Relaxed structures: P63mc CdSe(11-20) on P-1 Bi4O7(010)

1 cell of CdSe(11-20) on 1 of Bi4O7(010), with [0001] along [100]; the film is strained by +4.2% and −4.7% in the plane and +0.1% along its normal. The learned potential PET-MAD placed the film on the substrate, for up to three pairs of terminations. DFT then relaxed up to 6 Å on each side of the interface, with the rest of the substrate held and the rest of the film rigid, and the same atoms of each slab alone.

The interface (32 Bi, 22 Cd, 56 O and 22 Se atoms), relaxed in r2SCAN+rVV10:
132
Lattice="6.7242 0 0 -0.1477 7.7999 0 0 0 64" pbc="T T F"
Bi 3.318 3.517 7.745
Bi 0.043 1.35 8.127
O 1.371 3.044 8.392
O 1.212 7.69 8.598
O 4.365 2.098 8.823
O 3.961 5.085 8.879
O 6.417 1.307 10.271
O 3.711 7.494 10.487
O 6.413 5.804 10.608
Bi 1.255 7.458 10.749
Bi 0.862 3.662 10.825
Bi 4.397 1.654 10.921
Bi 4.394 5.551 10.882
O 2.402 1.987 11.28
O 2.353 5.226 11.254
O 5.035 3.587 11.458
O 4.736 1.331 12.959
O 0.738 3.416 13.025
O 4.569 5.9 12.958
O 0.77 0 13.28
Bi 5.538 3.609 14.015
Bi 1.917 5.627 13.978
Bi 1.896 1.75 14.169
Bi 5.37 7.532 14.207
O -0.06 5.359 14.904
O 6.675 1.955 15.12
O 2.714 7.226 15.245
O 2.714 4.071 15.258
O 2.367 1.754 16.736
O 4.976 3.381 16.848
O 5.026 0.18 17.027
Bi 2.944 3.704 17.319
Bi 6.131 5.583 17.272
Bi 2.87 7.604 17.319
Bi 6.482 1.825 17.366
O 0.863 7.227 17.612
O 0.912 4.027 17.79
O 3.521 5.653 17.902
O 3.175 0.181 19.393
O 3.174 3.337 19.38
O 5.938 5.452 19.518
O 5.948 2.048 19.734
Bi 0.371 7.675 20.432
Bi 3.992 5.657 20.469
Bi 0.35 3.798 20.623
Bi 3.972 1.78 20.66
O 5.119 7.407 21.358
O 5.129 4.003 21.574
O 1.316 1.474 21.699
O 1.168 6.119 21.712
O 0.821 3.803 23.19
O 3.43 5.429 23.302
O 3.48 2.229 23.481
Bi 4.585 7.631 23.726
Bi 1.472 1.852 23.773
Bi 4.936 3.873 23.82
Bi 1.398 5.752 23.773
O 6.189 1.475 24.066
O 6.09 6.075 24.244
O 1.975 7.701 24.356
O 1.629 2.229 25.847
O 1.628 5.385 25.834
O 4.392 7.5 25.972
O 4.402 4.096 26.188
Bi 5.697 1.924 26.886
Bi 2.446 7.705 26.923
Bi 2.426 3.828 27.114
Bi 5.529 5.846 27.077
O 3.736 1.664 27.902
O 3.586 6.034 27.991
O 6.474 0.305 28.109
O 6.46 3.475 28.195
O 6.13 5.798 29.547
O 1.993 7.481 29.634
O 2.03 4.22 29.93
Bi -0.029 7.765 30.125
Bi 0.015 3.869 30.233
Bi 3.423 5.877 30.234
Bi 3.211 1.886 30.366
O 0.7 1.909 30.625
O 4.791 0.302 30.762
O 4.777 3.498 30.815
O -0.066 7.205 32.113
O 0.248 4.325 32.308
O 2.712 6.546 32.291
O 3.494 1.694 32.661
Bi 4.557 7.737 33.011
Cd 5.015 3.5 33.111
Bi 1.115 5.899 33.465
Cd 2.12 2.045 34.392
Se 6.331 1.776 34.658
Se 3.206 4.393 34.779
Se 3.056 0.408 36.442
Se 6.294 5.605 36.488
Cd 5.71 0.299 36.806
Cd 2.142 5.716 36.949
Cd 2.333 1.644 38.695
Cd 5.676 4.362 38.698
Se 6.423 1.796 38.828
Se 3.038 4.215 38.865
Se 3.057 0.384 40.932
Cd 5.694 0.402 40.932
Cd 2.232 5.611 40.932
Se 6.321 5.654 40.932
Cd 2.306 1.711 43.098
Se 6.395 1.755 43.098
Se 2.983 4.284 43.098
Cd 5.62 4.302 43.098
Se 3.057 0.384 45.264
Cd 5.694 0.402 45.264
Cd 2.232 5.611 45.264
Se 6.321 5.654 45.263
Cd 2.306 1.711 47.43
Se 6.395 1.755 47.429
Se 2.983 4.284 47.429
Cd 5.62 4.302 47.429
Se 3.057 0.384 49.595
Cd 5.694 0.402 49.595
Cd 2.232 5.611 49.595
Se 6.321 5.654 49.595
Cd 2.278 1.727 51.711
Cd 5.597 4.283 51.714
Se 6.361 1.738 51.785
Se 2.953 4.295 51.779
Se 3.008 0.392 53.88
Se 6.286 5.635 53.885
Cd 5.661 0.404 53.999
Cd 2.213 5.592 54.003
Cd 1.97 2.135 55.527
Cd 5.312 3.856 55.532
Se 6.285 1.59 56.244
Se 2.899 4.418 56.236

The strained slab of P63mc CdSe(11-20) alone (22 Cd and 22 Se atoms), relaxed in r2SCAN+rVV10:
44
Lattice="6.7242 0 0 -0.1477 7.7999 0 0 0 35.84" pbc="T T F"
Se 6.249 1.582 6.94
Se 2.863 4.409 6.948
Cd 1.934 2.126 7.656
Cd 5.276 3.847 7.651
Cd 5.624 0.395 9.184
Cd 2.177 5.583 9.181
Se 2.97 0.384 9.305
Se 6.25 5.626 9.298
Se 6.323 1.729 11.398
Se 2.916 4.286 11.406
Cd 2.241 1.719 11.472
Cd 5.561 4.273 11.467
Se 3.019 0.375 13.588
Cd 5.657 0.393 13.588
Cd 2.195 5.602 13.588
Se 6.284 5.645 13.588
Cd 2.269 1.702 15.754
Se 6.358 1.746 15.753
Se 2.945 4.274 15.754
Cd 5.583 4.293 15.753
Se 3.019 0.375 17.919
Cd 5.657 0.393 17.919
Cd 2.195 5.602 17.919
Se 6.284 5.645 17.919
Cd 2.269 1.702 20.085
Se 6.358 1.746 20.085
Se 2.945 4.274 20.085
Cd 5.583 4.293 20.085
Se 3.019 0.375 22.251
Cd 5.657 0.393 22.251
Cd 2.195 5.602 22.251
Se 6.284 5.645 22.25
Cd 2.241 1.718 24.367
Se 6.323 1.729 24.44
Se 2.916 4.285 24.434
Cd 5.56 4.274 24.37
Se 2.971 0.383 26.535
Se 6.249 5.626 26.541
Cd 5.624 0.395 26.655
Cd 2.175 5.583 26.658
Cd 1.933 2.126 28.183
Cd 5.274 3.847 28.188
Se 6.247 1.581 28.9
Se 2.862 4.409 28.891

The interface (32 Bi, 22 Cd, 56 O and 22 Se atoms), relaxed in r2SCAN+rVV10:
132
Lattice="6.7242 0 0 -0.1477 7.7999 0 0 0 64" pbc="T T F"
Bi 3.303 3.601 6.956
Bi 3.481 7.545 7.409
O 1.489 3.556 7.735
O 1.528 7.551 7.817
O 4.013 5.303 8.016
O 4.079 1.952 8.068
O 3.842 7.51 9.529
O 6.393 1.362 9.737
O 6.328 5.863 9.79
Bi 0.891 3.574 9.907
Bi 0.985 7.562 9.977
Bi 4.419 1.684 10.227
Bi 4.354 5.527 10.177
O 2.409 1.964 10.53
O 2.364 5.208 10.469
O 5.019 3.614 10.679
O 4.544 5.961 12.2
O 4.616 1.299 12.259
O 0.725 3.396 12.307
O 0.77 0 12.546
Bi 1.917 5.627 13.243
Bi 5.538 3.609 13.281
Bi 1.896 1.75 13.435
Bi 5.37 7.532 13.472
O -0.06 5.359 14.17
O 6.675 1.955 14.385
O 2.714 4.071 14.524
O 2.714 7.226 14.511
O 2.367 1.754 16.002
O 4.976 3.381 16.114
O 5.026 0.18 16.292
Bi 6.131 5.583 16.538
Bi 6.482 1.825 16.632
Bi 2.944 3.704 16.585
Bi 2.87 7.604 16.585
O 0.863 7.227 16.877
O 0.912 4.027 17.056
O 3.521 5.653 17.168
O 3.174 3.337 18.645
O 3.175 0.181 18.659
O 5.938 5.452 18.784
O 5.948 2.048 19
Bi 3.992 5.657 19.735
Bi 0.371 7.675 19.697
Bi 3.972 1.78 19.926
Bi 0.35 3.798 19.889
O 5.119 7.407 20.624
O 5.129 4.003 20.839
O 1.316 1.474 20.965
O 1.168 6.119 20.978
O 0.821 3.803 22.456
O 3.43 5.429 22.568
O 3.48 2.229 22.746
Bi 1.472 1.852 23.039
Bi 1.398 5.752 23.039
Bi 4.585 7.631 22.991
Bi 4.936 3.873 23.086
O 6.189 1.475 23.331
O 6.09 6.075 23.509
O 1.975 7.701 23.621
O 1.629 2.229 25.112
O 1.628 5.385 25.099
O 4.392 7.5 25.238
O 4.402 4.096 25.454
Bi 5.697 1.924 26.151
Bi 2.446 7.705 26.188
Bi 5.529 5.846 26.343
Bi 2.426 3.828 26.38
O 3.732 1.66 27.114
O 3.614 6.061 27.306
O 6.585 0.36 27.374
O 6.525 3.501 27.415
O 6.051 5.842 28.933
O 1.937 7.471 29.077
O 1.987 4.264 29.152
Bi -0.004 3.931 29.431
Bi -0.07 7.767 29.392
Bi 3.372 1.893 29.681
Bi 3.458 5.885 29.667
O 4.84 0.309 29.915
O 4.762 3.563 29.858
O 0.532 1.942 30.04
O 0.348 4.202 31.569
O 0.277 7.478 31.553
O 2.882 5.942 31.817
O 2.778 1.885 31.857
Bi 0.801 1.91 32.198
Bi 1.094 5.855 32.639
Se 4.423 5.801 35.015
Se 1.236 0.827 35.308
Cd 3.725 0.31 35.718
Cd 0.105 6.283 35.785
Cd 3.858 4.692 37.31
Se 4.599 2.104 37.425
Cd 0.518 2.079 37.481
Se 1.205 4.643 37.49
Se 1.295 0.741 39.63
Cd 3.943 0.761 39.614
Cd 0.442 5.986 39.637
Se 4.527 5.999 39.556
Cd 0.547 2.083 41.765
Se 4.636 2.127 41.764
Se 1.224 4.656 41.765
Cd 3.861 4.674 41.765
Se 1.298 0.756 43.93
Cd 3.935 0.774 43.93
Cd 0.474 5.983 43.931
Se 4.562 6.027 43.93
Cd 0.547 2.083 46.096
Se 4.636 2.127 46.096
Se 1.224 4.656 46.096
Cd 3.861 4.674 46.096
Se 1.298 0.756 48.262
Cd 3.935 0.774 48.262
Cd 0.474 5.983 48.262
Se 4.562 6.027 48.261
Cd 0.547 2.083 50.428
Se 4.636 2.127 50.427
Se 1.224 4.656 50.427
Cd 3.861 4.674 50.427
Cd 3.912 0.755 52.547
Cd 0.446 5.999 52.543
Se 1.268 0.767 52.611
Se 4.528 6.01 52.617
Se 4.601 2.107 54.717
Se 1.176 4.664 54.712
Cd 0.528 2.064 54.835
Cd 3.829 4.676 54.831
Cd 3.627 0.328 56.364
Cd 0.138 6.407 56.36
Se 1.214 0.891 57.068
Se 4.452 5.862 57.077
